Relaxed crystal structures

NaSnS2 (R-3m), relaxed in r2SCAN:
{"group": "R-3m", "cell": {"a": 3.876, "c": 20.343}, "sites": [["Na", "3a", 0, 0, 0], ["Sn", "3b", 0, 0, 0.5], ["S", "6c", 0, 0, 0.2433]]}

NaZrS2 (R-3m), relaxed in r2SCAN:
{"group": "R-3m", "cell": {"a": 3.678, "c": 20.334}, "sites": [["Na", "3a", 0, 0, 0], ["Zr", "3b", 0, 0, 0.5], ["S", "6c", 0, 0, 0.2419]]}

ScZrS2 (R-3m), relaxed in r2SCAN:
{"group": "R-3m", "cell": {"a": 3.675, "c": 18.203}, "sites": [["Sc", "3a", 0, 0, 0], ["Zr", "3b", 0, 0, 0.5], ["S", "6c", 0, 0, 0.2521]]}

ZrS (Fm-3m), no spin, relaxed in r2SCAN:
{"group": "Fm-3m", "cell": {"a": 5.224}, "sites": [["Zr", "4a", 0, 0, 0], ["S", "4b", 0.5, 0.5, 0.5]]}

LiTiS2 (P-3m1), relaxed in r2SCAN:
{"group": "P-3m1", "cell": {"a": 3.487, "c": 6.174}, "sites": [["Ti", "1a", 0, 0, 0], ["Li", "1b", 0, 0, 0.5], ["S", "2d", "1/3", "2/3", 0.2349]]}

KZrS2 (R-3m), relaxed in r2SCAN:
{"group": "R-3m", "cell": {"a": 3.744, "c": 22.276}, "sites": [["K", "3a", 0, 0, 0], ["Zr", "3b", 0, 0, 0.5], ["S", "6c", 0, 0, 0.2338]]}

ScZrS2 (P63/mmc), relaxed in r2SCAN:
{"group": "P6_3/mmc", "cell": {"a": 3.494, "c": 13.546}, "sites": [["Sc", "2a", 0, 0, 0], ["Zr", "2b", 0, 0, 0.25], ["S", "4f", "1/3", "2/3", 0.123]]}

LiZrS2 (P-3m1), relaxed in PBEsol:
{"group": "P-3m1", "cell": {"a": 3.527, "c": 6.334}, "sites": [["Zr", "1a", 0, 0, 0], ["Li", "1b", 0, 0, 0.5], ["S", "2d", "1/3", "2/3", 0.2509]]}

LaScS2 (R-3m), relaxed in r2SCAN:
{"group": "R-3m", "cell": {"a": 3.854, "c": 19.95}, "sites": [["Sc", "3a", 0, 0, 0], ["La", "3b", 0, 0, 0.5], ["S", "6c", 0, 0, 0.2626]]}

YScS2 (I41/amd), relaxed in PBEsol:
{"group": "I4_1/amd", "origin": 1, "cell": {"a": 5.329, "c": 10.593}, "sites": [["Sc", "4a", 0, 0, 0], ["Y", "4b", 0, 0, 0.5], ["S", "8e", 0, 0, 0.2434]]}

PbNbS2 (P-6m2), relaxed in PBEsol:
{"group": "P-6m2", "cell": {"a": 3.337, "c": 8.835}, "sites": [["Pb", "1a", 0, 0, 0], ["Nb", "1d", "1/3", "2/3", 0.5], ["S", "2g", 0, 0, 0.3263]]}

MgScS2 (R-3m), relaxed in r2SCAN:
{"group": "R-3m", "cell": {"a": 3.641, "c": 18.521}, "sites": [["Sc", "3a", 0, 0, 0], ["Mg", "3b", 0, 0, 0.5], ["S", "6c", 0, 0, 0.2477]]}

YScS2 (Fd-3m), relaxed in PBEsol:
{"group": "Fd-3m", "origin": 2, "cell": {"a": 10.612}, "sites": [["Sc", "16c", 0, 0, 0], ["Y", "16d", 0.5, 0.5, 0.5], ["S", "32e", 0.2443, 0.2443, 0.2443]]}

TlZrS2 (R-3m), relaxed in PBEsol:
{"group": "R-3m", "cell": {"a": 3.557, "c": 24.725}, "sites": [["Tl", "3a", 0, 0, 0], ["Zr", "3b", 0, 0, 0.5], ["S", "6c", 0, 0, 0.2288]]}

TlZrS2 (R-3m), relaxed in r2SCAN:
{"group": "R-3m", "cell": {"a": 3.627, "c": 27.618}, "sites": [["Tl", "3a", 0, 0, 0], ["Zr", "3b", 0, 0, 0.5], ["S", "6c", 0, 0, 0.1126]]}

YScS2 (R-3m), relaxed in r2SCAN:
{"group": "R-3m", "cell": {"a": 3.796, "c": 37.294}, "sites": [["Sc", "6c", 0, 0, 0.3727], ["Y", "6c", 0, 0, 0.1226], ["S", "3a", 0, 0, 0], ["S", "3b", 0, 0, 0.5], ["S", "6c", 0, 0, 0.2552]]}

YScS2 (P63/mmc), relaxed in r2SCAN:
{"group": "P6_3/mmc", "cell": {"a": 3.77, "c": 25.364}, "sites": [["Sc", "4e", 0, 0, 0.1857], ["Y", "4f", "1/3", "2/3", 0.068], ["S", "2a", 0, 0, 0], ["S", "2c", "1/3", "2/3", 0.25], ["S", "4f", "2/3", "1/3", 0.1318]]}

YScS2 (P-6m2), relaxed in r2SCAN:
{"group": "P-6m2", "cell": {"a": 3.752, "c": 12.842}, "sites": [["Sc", "2g", 0, 0, 0.1269], ["Y", "2h", "1/3", "2/3", 0.3597], ["S", "1c", "1/3", "2/3", 0], ["S", "1b", 0, 0, 0.5], ["S", "2i", "2/3", "1/3", 0.2336]]}
